Relaxed structures from a DFT study of Nb in place of Li at the 180° domain wall on (11-20) in R3c LiTaO3

They can include metastable forms and reference structures, such as a clean host or a free molecule. Learned potentials proposed many of the starting structures, and made any amorphous part.

The defect with the wall at one place (Li43NbO132Ta44, charge +4), relaxed in r2SCAN+rVV10:
220
Lattice="9.1771 2.954 0 -9.1771 5.908 0 4.5895 1.4774 28.1555" pbc="T T T"
O -1.545 2.249 0.318
O 3.051 4.866 0.347
O -6.13 5.21 0.307
O -1.538 7.817 0.338
O 3.138 2.033 0.657
O -1.452 4.985 0.655
Ta 1.848 0.619 1.308
Ta -2.752 3.584 1.319
Li 0.237 3.588 1.325
Ta 4.151 3.553 1.312
Li 7.098 3.571 1.34
Li -4.352 6.541 1.308
Ta -0.45 6.511 1.319
Li 2.52 6.537 1.342
O 5.429 4.991 1.926
O 0.838 7.942 1.921
O 5.438 2.288 2.207
O 0.846 5.244 2.207
O 0.828 1.931 2.264
O -3.763 4.893 2.266
O -1.457 3.394 2.842
O -6.048 6.346 2.845
O 3.143 3.755 2.936
O -1.45 6.705 2.939
O 7.731 3.504 3.199
O 3.143 6.461 3.202
Ta -0.481 2.06 3.846
Li 4.79 5.032 3.842
Li 0.207 7.985 3.842
Li 2.506 2.087 3.853
Ta 6.405 2.067 3.866
Ta -5.074 5.017 3.855
Li -2.082 5.039 3.861
Ta 1.818 5.017 3.86
O 0.845 3.503 4.489
O -3.746 6.459 4.492
O -3.737 3.757 4.748
O 0.849 0.801 4.75
O 5.436 3.407 4.835
O 0.849 6.359 4.836
O 3.142 4.882 5.407
O -1.446 7.836 5.407
O -1.442 2.28 5.493
O -6.031 5.233 5.499
O 3.137 2.026 5.753
O -1.451 4.98 5.753
Ta 1.81 0.583 6.39
Ta -2.775 3.534 6.388
Ta 4.111 3.541 6.38
Li 0.214 3.561 6.383
Li 7.091 3.554 6.403
Li -4.372 6.517 6.386
Ta -0.475 6.495 6.378
Li 2.499 6.506 6.401
O 5.438 4.982 7.043
O 0.849 7.937 7.044
O 5.436 2.276 7.306
O 0.846 5.229 7.306
O 0.839 1.915 7.403
O -3.75 4.868 7.401
O -1.467 3.411 7.98
O 3.142 3.765 8.036
O -6.056 6.367 7.982
O -1.446 6.72 8.034
O 7.725 3.512 8.322
O 3.134 6.466 8.32
Ta -0.45 2.103 8.927
Li 2.532 2.111 8.928
Ta 6.441 2.075 8.928
Ta 1.851 5.029 8.928
Li 4.804 5.049 8.9
Ta -5.039 5.057 8.922
Li -2.055 5.066 8.923
Li 0.215 8.005 8.902
O 0.845 3.507 9.592
O -3.743 6.46 9.59
O 5.346 3.385 9.9
O 9.931 3.726 9.935
O 0.759 6.341 9.901
O 5.345 6.679 9.926
O 3.046 4.827 10.565
O 7.67 5.179 10.587
O -1.54 7.779 10.566
O 3.085 8.131 10.588
O 2.973 2.099 10.902
O -1.615 5.052 10.902
Ta -2.649 3.506 11.442
Li 1.291 3.53 11.513
Ta 4.251 3.548 11.466
Li 8.167 3.505 11.52
Li -3.3 6.484 11.509
Ta -0.333 6.503 11.469
Li 3.57 6.457 11.533
Ta 1.947 9.408 11.451
O 5.255 5.069 12.161
O 0.673 8.018 12.172
O 0.691 1.867 12.467
O 5.252 2.227 12.535
O -3.904 4.825 12.463
O 0.658 5.177 12.541
O 2.971 3.715 13.092
O -1.618 6.656 13.089
O -1.659 3.33 13.187
O -6.242 6.306 13.19
O 7.553 3.589 13.441
O 2.95 6.555 13.457
Li 3.618 2.084 13.988
Li -1.004 5.005 13.97
Ta 1.98 5.021 14.035
Li 5.858 5.036 13.997
Ta 8.83 5.094 14.004
Ta -2.601 7.97 14.024
Li 1.25 7.976 14.043
Ta 4.241 8.056 14.01
O 0.636 3.606 14.747
O -3.942 6.568 14.746
O 5.27 3.397 15.003
O 0.662 6.336 15.033
O 9.763 3.69 15.118
O 5.19 6.655 15.08
O 7.508 5.18 15.669
O -1.649 7.789 15.737
O 2.916 8.159 15.677
O 2.911 4.819 15.752
O 2.961 2.148 15.943
O -1.666 5.056 15.948
Ta 11.121 3.647 16.477
Ta -0.443 6.412 16.549
Ta 6.453 6.463 16.521
Li 1.268 3.636 16.6
Ta 4.291 3.597 16.581
Li 8.105 3.556 16.576
Li 3.433 6.527 16.595
Li -3.374 6.588 16.627
O 5.202 5.117 17.343
O 0.619 8.037 17.429
O 5.208 7.846 17.532
O 5.17 2.251 17.64
O 9.817 4.863 17.582
O 0.6 5.227 17.669
O 2.918 3.69 18.198
O -1.702 6.707 18.192
O 7.494 6.406 18.256
O 2.786 9.205 18.313
O 7.499 3.648 18.524
O 2.796 6.636 18.589
Ta 8.685 5.189 19.091
Li 3.584 2.085 19.208
Ta 6.526 2.131 19.197
Ta 1.953 4.898 19.204
Li -1.1 5.141 19.189
Nb 1.309 8.033 19.219
Ta 4.362 7.999 19.18
Li 5.745 5.024 19.254
O 0.603 3.64 19.882
O -3.99 6.578 19.866
O 5.184 3.36 20.104
O 9.777 3.648 20.101
O 0.619 6.458 20.051
O 5.202 6.668 20.169
O 7.509 5.217 20.738
O 2.783 8.18 20.666
O 2.919 4.877 20.819
O -1.661 7.819 20.81
O 2.898 2.135 21.08
O -1.655 5.11 21.083
Li 1.245 3.594 21.811
Ta 4.256 3.56 21.799
Li 8.068 3.607 21.778
Li -3.393 6.53 21.795
Li 3.554 6.529 21.781
Ta 6.565 6.547 21.811
Ta 11.117 3.676 21.921
Ta -0.439 6.529 21.92
O 5.237 5.09 22.383
O 0.64 8.052 22.372
O 9.769 4.846 22.635
O 5.202 7.787 22.643
O 5.229 2.244 22.74
O 0.646 5.214 22.709
O 2.911 3.722 23.286
O -1.677 6.665 23.342
O 7.534 6.335 23.397
O 2.972 9.315 23.416
O 7.521 3.615 23.656
O 2.933 6.586 23.658
Li 5.84 5.03 24.335
Li 3.587 2.134 24.368
Ta 6.516 2.163 24.405
Li -0.992 5.024 24.399
Ta 8.826 5.021 24.411
Ta 1.98 5.071 24.35
Li 1.289 7.943 24.381
Ta 4.295 7.962 24.378
O 0.657 3.595 24.93
O -3.918 6.548 24.958
O 5.221 3.36 25.216
O 0.634 6.28 25.208
O 9.863 3.705 25.288
O 5.279 6.651 25.302
O 2.975 4.823 25.935
O 7.556 5.167 25.891
O -1.613 7.783 25.945
O 2.97 8.131 25.868
O 12.144 5.072 26.225
O 7.553 8.015 26.237
Li 1.275 3.517 26.86
Li 8.179 3.512 26.91
Li -3.289 6.469 26.877
Ta -0.338 6.461 26.924
Li 3.547 6.479 26.89
Ta 6.537 6.512 26.948
Ta 1.965 9.459 26.917
Ta 4.227 3.514 26.958
O 5.262 5.059 27.504
O 0.68 8.013 27.488
O 5.372 2.231 27.812
O 9.931 4.827 27.828
O 0.787 5.184 27.816
O 5.341 7.785 27.831

The defect with the wall at one place (Li43NbO132Ta44, charge +4), relaxed in r2SCAN+rVV10:
220
Lattice="9.1771 2.954 0 -9.1771 5.908 0 4.5895 1.4774 28.1555" pbc="T T T"
O -1.559 2.291 0.325
O 2.993 4.892 0.348
O -6.15 5.247 0.327
O -1.598 7.848 0.349
O 3.101 2.065 0.663
O -1.486 5.018 0.663
Ta 1.82 0.615 1.229
Ta -2.764 3.57 1.227
Ta 4.136 3.612 1.203
Ta -0.46 6.572 1.212
Li 0.197 3.587 1.274
Li 7.095 3.614 1.293
Li -4.389 6.542 1.27
Li 2.499 6.566 1.281
O 5.409 5.002 1.922
O 0.814 7.961 1.932
O 5.391 2.293 2.224
O 0.796 5.25 2.228
O 0.829 1.94 2.302
O -3.765 4.891 2.295
O -6.072 6.37 2.85
O -1.484 3.402 2.853
O 3.146 3.787 2.948
O -1.448 6.72 2.95
O 7.715 3.517 3.218
O 3.111 6.482 3.202
Li 2.492 2.113 3.731
Li -2.131 5.033 3.748
Ta -0.493 2.096 3.796
Ta 1.834 4.978 3.765
Li 4.806 5.035 3.757
Ta -5.09 5.055 3.785
Ta -2.754 7.923 3.771
Li 0.238 8.003 3.804
O 0.85 3.512 4.508
O -3.749 6.458 4.507
O 0.825 0.782 4.794
O 5.473 3.417 4.84
O -3.783 3.721 4.764
O 0.901 6.382 4.879
O 3.155 4.892 5.431
O -1.43 7.821 5.438
O -1.424 2.299 5.512
O -6.041 5.237 5.497
O 3.153 2.062 5.708
O -1.474 4.97 5.704
Ta -0.457 6.425 6.238
Ta 1.93 0.706 6.311
Ta -2.804 3.521 6.341
Ta 4.211 3.609 6.282
Li 2.559 6.516 6.337
Li 0.219 3.483 6.361
Li 7.231 3.544 6.356
Li -4.316 6.438 6.388
O 5.463 4.955 7.104
O 0.867 7.943 7.19
O 5.456 2.225 7.292
O 0.846 5.209 7.344
O 0.886 1.891 7.429
O -3.683 4.867 7.401
O -1.432 3.428 7.959
O 3.17 3.665 8.017
O -5.989 6.319 7.954
O -1.299 6.775 8.074
O 7.868 3.436 8.35
O 3.165 6.424 8.285
Ta 6.302 2.073 8.941
Ta 1.979 4.882 8.852
Li 2.588 1.976 8.951
Ta -0.467 2.22 8.964
Ta -5.039 4.986 8.958
Li -2.099 5.032 8.969
Li 4.919 5.048 9.014
Nb 0.178 7.947 8.981
O 0.884 3.478 9.643
O -3.7 6.448 9.627
O 10.045 3.614 9.811
O 5.462 3.403 9.93
O 0.887 6.424 9.863
O 5.48 6.712 9.865
O -1.296 7.799 10.426
O 3.155 4.854 10.499
O 7.745 5.196 10.579
O 3.148 8.161 10.571
O 3.142 2.008 10.844
O -1.411 4.983 10.841
Li 7.11 3.543 11.541
Li 2.597 6.465 11.538
Li 0.241 3.524 11.572
Ta 4.099 3.525 11.571
Li -4.298 6.495 11.555
Ta 6.408 6.511 11.559
Ta -0.453 6.395 11.682
Ta 1.925 9.451 11.681
O 5.427 4.982 12.144
O 0.846 7.928 12.133
O 5.463 2.285 12.404
O 0.895 5.226 12.395
O 0.841 1.904 12.47
O -3.742 4.875 12.5
O -1.424 3.396 13.046
O -6.013 6.361 13.102
O 3.13 3.737 13.158
O -1.485 6.664 13.177
O 7.731 3.486 13.418
O 3.143 6.457 13.416
Ta 6.369 2.11 14.139
Li -2.1 4.984 14.129
Li 4.825 5.042 14.095
Ta 8.684 5 14.111
Li 0.199 8.037 14.141
Li 2.479 2.094 14.159
Ta 1.839 5.05 14.171
Ta 4.148 7.909 14.166
O 0.83 3.523 14.691
O -3.772 6.478 14.718
O 10.03 3.792 14.968
O 0.801 6.366 15.048
O 5.444 6.711 14.976
O 5.385 3.421 15.062
O -1.483 7.849 15.629
O 3.108 4.905 15.651
O 7.689 5.249 15.695
O 3.1 8.197 15.705
O 3.112 2.057 15.997
O -1.479 5 15.986
Li 0.213 3.6 16.621
Li 7.118 3.593 16.65
Li -4.4 6.557 16.637
Ta 4.128 3.559 16.708
Ta 11.002 3.611 16.685
Ta -0.478 6.521 16.677
Li 2.486 6.56 16.671
Ta 6.438 6.558 16.719
O 0.807 7.967 17.248
O 5.402 5.013 17.265
O 5.323 2.286 17.592
O 9.877 4.888 17.576
O 0.734 5.245 17.588
O 5.293 7.841 17.572
O 7.62 6.345 18.234
O 3.027 9.292 18.223
O 3.024 3.728 18.263
O -1.564 6.686 18.253
O 7.527 3.609 18.57
O 2.937 6.562 18.573
Ta 1.925 5.042 19.229
Li 5.839 5.006 19.241
Ta 8.827 5.01 19.235
Ta -2.652 7.992 19.235
Li 1.251 7.962 19.224
Ta 4.228 7.976 19.224
Li 3.556 2.058 19.258
Li -1.022 5.025 19.256
O 0.646 3.603 19.841
O -3.94 6.561 19.837
O 5.23 3.35 20.123
O 0.638 6.306 20.123
O 9.839 3.701 20.182
O 5.248 6.663 20.18
O 7.532 5.2 20.758
O 2.947 8.156 20.761
O 2.933 4.839 20.852
O -1.652 7.797 20.855
O 2.932 2.133 21.118
O -1.656 5.09 21.115
Li 1.286 3.562 21.758
Ta 4.257 3.577 21.776
Li 8.158 3.556 21.777
Li -3.308 6.518 21.758
Ta -0.329 6.528 21.782
Li 3.57 6.508 21.768
Ta 6.557 6.535 21.762
Ta 1.972 9.485 21.77
O 5.231 5.091 22.404
O 0.644 8.043 22.408
O 9.813 4.837 22.664
O 5.226 7.793 22.666
O 5.226 2.236 22.752
O 0.64 5.188 22.751
O 2.933 3.713 23.323
O -1.656 6.666 23.323
O 7.517 6.314 23.409
O 2.93 9.269 23.414
O 7.526 3.614 23.669
O 2.938 6.568 23.668
Li 3.577 2.089 24.317
Li -1.015 5.041 24.319
Li 5.862 5.033 24.299
Ta 1.965 5.054 24.295
Ta 8.851 5.061 24.304
Ta -2.626 8.008 24.294
Li 1.271 7.986 24.302
Ta 4.266 8.011 24.306
O 0.638 3.613 24.958
O -3.95 6.566 24.96
O 5.229 3.366 25.222
O 0.64 6.319 25.221
O 9.826 3.726 25.317
O 5.237 6.679 25.319
O 7.543 5.184 25.896
O 2.955 8.135 25.897
O 2.934 4.83 25.951
O -1.655 7.783 25.95
O 12.119 5.082 26.236
O 7.528 8.037 26.238
Li 1.272 3.546 26.816
Li 8.132 3.529 26.84
Ta 4.225 3.566 26.845
Li -3.316 6.498 26.818
Ta -0.365 6.52 26.844
Li 3.545 6.484 26.844
Ta 6.526 6.492 26.843
Ta 1.938 9.446 26.838
O 5.231 5.088 27.508
O 0.642 8.043 27.506
O 5.317 2.254 27.817
O 9.908 4.87 27.842
O 0.73 5.21 27.816
O 5.322 7.822 27.851

The defect with the wall at one place (Li43NbO132Ta44, charge +4), relaxed in r2SCAN+rVV10:
220
Lattice="9.1771 2.954 0 -9.1771 5.908 0 4.5895 1.4774 28.1555" pbc="T T T"
O -1.551 2.276 0.315
O 3.021 4.885 0.344
O -6.139 5.229 0.317
O -1.568 7.84 0.344
O 3.113 2.051 0.653
O -1.477 5.007 0.653
Ta 1.829 0.618 1.267
Ta -2.755 3.566 1.263
Li 0.221 3.592 1.28
Ta 4.13 3.586 1.258
Li 7.086 3.596 1.303
Li -4.367 6.548 1.281
Ta -0.458 6.54 1.255
Li 2.492 6.549 1.301
O 5.415 4.998 1.925
O 0.827 7.954 1.925
O 5.4 2.293 2.211
O 0.81 5.247 2.21
O 0.813 1.94 2.269
O -3.776 4.893 2.268
O -1.48 3.415 2.847
O -6.069 6.37 2.848
O 3.135 3.779 2.938
O -1.452 6.734 2.938
O 7.702 3.527 3.2
O 3.112 6.481 3.196
Ta -0.495 2.087 3.799
Li 2.498 2.108 3.818
Ta -5.08 5.04 3.792
Ta 1.808 5.006 3.811
Li 4.779 5.023 3.802
Li -2.088 5.062 3.814
Ta -2.781 7.96 3.813
Li 0.187 7.978 3.801
O 0.839 3.505 4.489
O -3.751 6.458 4.49
O -3.769 3.749 4.746
O 0.819 0.796 4.751
O 5.43 3.403 4.845
O 0.843 6.358 4.846
O 3.126 4.898 5.411
O -1.463 7.849 5.417
O -1.441 2.301 5.496
O -6.03 5.25 5.496
O 3.113 2.043 5.762
O -1.473 4.996 5.759
Ta -2.786 3.526 6.336
Li 0.216 3.564 6.349
Ta 4.108 3.566 6.331
Ta -7.369 6.466 6.336
Li -4.378 6.515 6.349
Ta -0.476 6.517 6.332
Li 7.078 3.57 6.361
Li 2.496 6.514 6.371
O 5.439 4.984 7.039
O 0.845 7.937 7.053
O 5.414 2.268 7.325
O 0.823 5.226 7.331
O 0.843 1.909 7.418
O -3.757 4.865 7.415
O -1.481 3.423 7.987
O 3.156 3.805 8.04
O -6.07 6.386 7.987
O -1.44 6.726 8.043
O 7.708 3.524 8.319
O 3.107 6.489 8.341
Li 2.541 2.158 8.815
Li -2.099 5.069 8.845
Ta -0.458 2.124 8.87
Ta 1.844 5.027 8.914
Li 4.772 5.029 8.854
Ta -5.054 5.086 8.889
Ta -2.723 7.965 8.889
Li 0.213 7.961 8.909
O 0.844 3.494 9.601
O -3.745 6.46 9.604
O 5.377 3.403 9.914
O 5.308 6.653 9.924
O 9.872 3.681 9.968
O 0.778 6.343 9.957
O 3.044 4.814 10.594
O 7.655 5.181 10.58
O -1.511 7.782 10.576
O 3.064 8.163 10.595
O 2.989 2.115 10.841
O -1.632 5.019 10.838
Ta 1.956 0.649 11.364
Ta -0.45 6.382 11.429
Ta 6.463 6.399 11.396
Li 8.132 3.521 11.48
Li 1.278 3.578 11.502
Ta 4.294 3.561 11.451
Li -3.381 6.523 11.52
Li 3.399 6.488 11.51
O 5.264 5.067 12.23
O 0.682 8.011 12.314
O -3.913 4.84 12.428
O 0.688 1.868 12.48
O 5.206 2.207 12.522
O 0.646 5.197 12.552
O -1.636 3.432 13.142
O 2.96 3.672 13.079
O -1.654 6.691 13.066
O -6.345 6.218 13.216
O 7.53 3.625 13.409
O 2.834 6.609 13.482
Ta 8.711 5.173 13.98
Li 3.603 2.053 14.093
Ta 6.541 2.116 14.07
Ta 1.972 4.876 14.077
Li 5.773 5.006 14.146
Li -1.073 5.119 14.075
Nb 1.343 8.013 14.116
Ta 4.392 7.978 14.061
O 0.634 3.615 14.774
O -3.956 6.552 14.751
O 0.644 6.438 14.939
O 5.21 3.34 14.99
O 9.799 3.623 14.993
O 5.216 6.642 15.062
O 7.529 5.203 15.623
O 2.805 8.161 15.565
O 2.932 4.859 15.707
O -1.647 7.8 15.691
O 2.913 2.122 15.965
O -1.64 5.097 15.968
Li 1.255 3.594 16.697
Ta 4.265 3.557 16.677
Li 8.066 3.591 16.667
Li -3.388 6.529 16.68
Li 3.554 6.519 16.664
Ta 6.576 6.536 16.69
Ta 11.125 3.669 16.804
Ta -0.433 6.525 16.804
O 5.247 5.08 17.27
O 0.643 8.047 17.26
O 9.777 4.843 17.523
O 5.211 7.782 17.529
O 5.228 2.239 17.629
O 0.647 5.209 17.6
O 2.92 3.723 18.178
O -1.673 6.668 18.231
O 7.536 6.334 18.281
O 2.973 9.314 18.302
O 7.51 3.617 18.547
O 2.924 6.588 18.545
Li 5.85 5.032 19.22
Ta 1.984 5.061 19.235
Li 3.587 2.131 19.259
Ta 6.515 2.155 19.294
Li -0.995 5.021 19.287
Ta 8.831 5.019 19.291
Li 1.296 7.948 19.264
Ta 4.3 7.957 19.253
O 0.65 3.599 19.819
O -3.926 6.549 19.845
O 5.203 3.363 20.108
O 0.619 6.289 20.096
O 9.844 3.699 20.168
O 5.259 6.643 20.181
O 2.953 8.148 20.747
O 2.954 4.853 20.832
O 7.537 5.187 20.769
O -1.637 7.81 20.845
O 2.933 2.139 21.108
O -1.658 5.083 21.118
Li 1.289 3.541 21.78
Ta 4.253 3.554 21.838
Li 8.197 3.551 21.819
Li -3.286 6.492 21.795
Ta -0.308 6.497 21.798
Li 3.575 6.521 21.795
Ta 6.566 6.536 21.82
Ta 1.998 9.479 21.79
O 5.249 5.074 22.408
O 0.665 8.028 22.39
O 5.248 2.22 22.736
O 9.818 4.812 22.662
O 0.661 5.172 22.737
O 5.228 7.769 22.666
O 2.939 3.712 23.315
O -1.642 6.669 23.307
O 7.549 6.321 23.415
O 2.959 9.273 23.404
O 7.533 3.612 23.671
O 2.943 6.565 23.665
Li -1.002 5.048 24.346
Li 5.883 5.007 24.343
Ta 8.876 5.033 24.34
Ta 1.97 5.069 24.344
Ta -2.603 8.007 24.331
Li 1.278 7.973 24.325
Li 3.589 2.083 24.354
Ta 4.274 7.988 24.351
O 0.668 3.594 24.959
O -3.923 6.548 24.954
O 5.234 3.337 25.216
O 0.645 6.297 25.216
O 9.847 3.704 25.312
O 5.257 6.659 25.312
O 2.969 4.827 25.946
O 7.557 5.179 25.888
O -1.621 7.779 25.946
O 2.968 8.133 25.889
O 12.13 5.075 26.233
O 7.542 8.03 26.231
Li 1.287 3.52 26.848
Li -3.308 6.475 26.846
Ta 4.245 3.534 26.883
Li 8.149 3.529 26.865
Ta -0.351 6.489 26.894
Li 3.57 6.481 26.871
Ta 6.544 6.495 26.878
Ta 1.95 9.453 26.883
O 5.256 5.067 27.503
O 0.667 8.02 27.504
O 5.345 2.234 27.813
O 9.919 4.844 27.842
O 0.756 5.188 27.811
O 5.331 7.799 27.842

The defect with the wall at one place (Li43NbO132Ta44, charge +4), relaxed in r2SCAN+rVV10:
220
Lattice="9.1771 2.954 0 -9.1771 5.908 0 4.5895 1.4774 28.1555" pbc="T T T"
O -1.557 2.279 0.314
O 3.013 4.888 0.347
O -6.145 5.233 0.316
O -1.576 7.843 0.347
O 3.104 2.055 0.654
O -1.485 5.01 0.653
Ta 1.819 0.624 1.271
Ta -2.763 3.571 1.265
Li 0.208 3.592 1.282
Ta 4.122 3.589 1.258
Li 7.08 3.601 1.305
Li -4.381 6.548 1.282
Ta -0.467 6.544 1.257
Li 2.485 6.555 1.302
O 5.408 5 1.925
O 0.82 7.954 1.925
O 5.387 2.294 2.214
O 0.798 5.248 2.214
O 0.804 1.942 2.269
O -3.785 4.895 2.267
O -1.487 3.418 2.844
O -6.075 6.372 2.846
O 3.127 3.783 2.942
O -1.461 6.738 2.942
O 7.69 3.528 3.203
O 3.1 6.483 3.198
Ta -0.51 2.09 3.807
Li 2.488 2.11 3.817
Ta -5.091 5.041 3.795
Ta 1.798 5.007 3.81
Li 4.777 5.027 3.802
Li -2.096 5.063 3.816
Ta -2.794 7.962 3.814
Li 0.18 7.983 3.798
O 0.829 3.508 4.49
O -3.761 6.46 4.492
O 0.809 0.796 4.745
O -3.778 3.751 4.742
O 5.418 3.404 4.852
O 0.833 6.359 4.854
O 3.11 4.905 5.421
O -1.478 7.856 5.425
O -1.457 2.308 5.491
O -6.045 5.255 5.49
O 3.106 2.049 5.76
O -1.479 5.002 5.761
Ta -2.809 3.543 6.346
Li 0.182 3.571 6.347
Ta 4.091 3.576 6.333
Ta -7.384 6.477 6.335
Ta -0.488 6.528 6.331
Li 7.055 3.585 6.35
Li -4.407 6.51 6.353
Li 2.477 6.524 6.372
O 5.428 4.987 7.044
O 0.836 7.944 7.056
O 5.401 2.269 7.329
O 0.811 5.23 7.346
O 0.835 1.931 7.397
O -3.773 4.876 7.403
O -1.48 3.424 7.971
O -6.071 6.383 7.974
O 3.154 3.794 8.056
O -1.434 6.721 8.057
O 7.695 3.525 8.305
O 3.094 6.486 8.331
Ta -0.485 2.099 8.848
Li 2.511 2.133 8.833
Ta 1.814 4.997 8.919
Li 4.761 5.012 8.877
Ta -5.102 5.063 8.892
Li -2.129 5.054 8.856
Ta -2.749 7.938 8.878
Li 0.221 7.944 8.937
O 0.845 3.486 9.613
O -3.741 6.448 9.593
O 9.961 3.711 9.882
O 5.375 6.67 9.862
O 5.464 3.392 9.979
O 0.875 6.346 10.035
O -1.439 7.82 10.536
O 3.137 4.861 10.553
O 7.716 5.241 10.593
O 3.111 8.214 10.617
O 3.113 2.063 10.846
O -1.511 4.98 10.82
Ta 1.894 0.719 11.374
Li 7.287 3.535 11.437
Ta -0.505 6.441 11.449
Ta 6.417 6.447 11.388
Li -4.192 6.527 11.431
Li 2.544 6.5 11.413
Li 0.272 3.546 11.461
Ta 4.24 3.601 11.457
O 5.401 5.017 12.22
O 0.792 7.987 12.292
O -3.831 4.874 12.429
O 0.738 1.891 12.487
O 5.287 2.221 12.506
O 0.713 5.214 12.533
O -1.528 3.433 13.091
O 3.073 3.667 13.121
O -1.547 6.693 13.114
O -6.288 6.215 13.21
O 7.541 3.607 13.421
O 2.861 6.593 13.484
Ta 1.976 4.837 14.049
Ta 8.701 5.132 14.005
Ta 4.404 7.948 14.042
Li 3.611 2.018 14.115
Li -1.022 5.095 14.094
Ta -2.645 7.992 14.07
Nb 1.38 7.987 14.12
Li 5.756 4.965 14.16
O -3.938 6.526 14.745
O 0.657 3.591 14.767
O 0.67 6.425 14.949
O 5.235 3.313 15.009
O 9.828 3.606 14.984
O 5.24 6.621 15.044
O 7.536 5.202 15.616
O 2.831 8.15 15.563
O 2.939 4.849 15.7
O -1.642 7.787 15.706
O 2.926 2.111 15.967
O -1.625 5.085 15.967
Li 1.261 3.599 16.692
Ta 4.26 3.56 16.679
Li 8.045 3.576 16.674
Li -3.387 6.538 16.683
Li 3.532 6.506 16.659
Ta 6.571 6.546 16.699
Ta 11.129 3.664 16.803
Ta -0.43 6.527 16.803
O 5.255 5.078 17.267
O 0.657 8.041 17.262
O 9.784 4.838 17.52
O 5.216 7.78 17.523
O 5.226 2.24 17.637
O 0.649 5.205 17.605
O 2.921 3.719 18.181
O -1.668 6.664 18.235
O 7.542 6.329 18.278
O 2.979 9.309 18.3
O 7.511 3.615 18.549
O 2.928 6.583 18.544
Li 5.851 5.025 19.222
Ta 1.982 5.06 19.234
Li 3.591 2.13 19.257
Ta 6.514 2.15 19.293
Li -0.989 5.021 19.286
Ta 8.835 5.015 19.291
Li 1.295 7.944 19.264
Ta 4.297 7.953 19.258
O 0.652 3.595 19.821
O -3.923 6.542 19.846
O 5.205 3.36 20.111
O 0.62 6.287 20.098
O 9.847 3.694 20.165
O 5.262 6.638 20.177
O 2.956 8.145 20.747
O 2.953 4.851 20.833
O 7.54 5.186 20.767
O -1.638 7.807 20.846
O 2.933 2.136 21.107
O -1.658 5.081 21.117
Li 1.287 3.541 21.781
Li 8.191 3.549 21.82
Ta 4.251 3.553 21.839
Li -3.287 6.491 21.797
Ta -0.311 6.497 21.799
Li 3.571 6.517 21.798
Ta 6.566 6.535 21.818
Ta 1.995 9.48 21.791
O 5.248 5.074 22.407
O 0.665 8.027 22.389
O 5.245 2.219 22.737
O 9.816 4.81 22.662
O 0.658 5.171 22.738
O 5.226 7.767 22.665
O 2.936 3.712 23.315
O -1.644 6.669 23.307
O 7.547 6.321 23.414
O 2.958 9.273 23.404
O 7.529 3.613 23.671
O 2.939 6.566 23.666
Li -1.006 5.049 24.348
Li 5.878 5.006 24.343
Ta 8.871 5.033 24.341
Ta 1.966 5.07 24.345
Ta -2.608 8.008 24.332
Li 1.273 7.971 24.327
Ta 4.271 7.988 24.35
Li 3.586 2.084 24.355
O 0.665 3.593 24.959
O -3.926 6.547 24.954
O 5.23 3.336 25.217
O 0.64 6.296 25.218
O 9.843 3.703 25.312
O 5.253 6.659 25.313
O 2.965 4.828 25.946
O 7.554 5.182 25.889
O -1.624 7.78 25.946
O 2.965 8.135 25.89
O 12.123 5.076 26.234
O 7.535 8.03 26.232
Li 1.282 3.521 26.85
Li -3.313 6.476 26.849
Ta 4.239 3.535 26.885
Li 8.143 3.53 26.867
Ta -0.358 6.49 26.897
Li 3.563 6.482 26.872
Ta 6.537 6.496 26.88
Ta 1.944 9.452 26.884
O 5.251 5.068 27.504
O 0.662 8.021 27.505
O 5.338 2.234 27.812
O 9.912 4.844 27.844
O 0.75 5.187 27.811
O 5.323 7.799 27.845
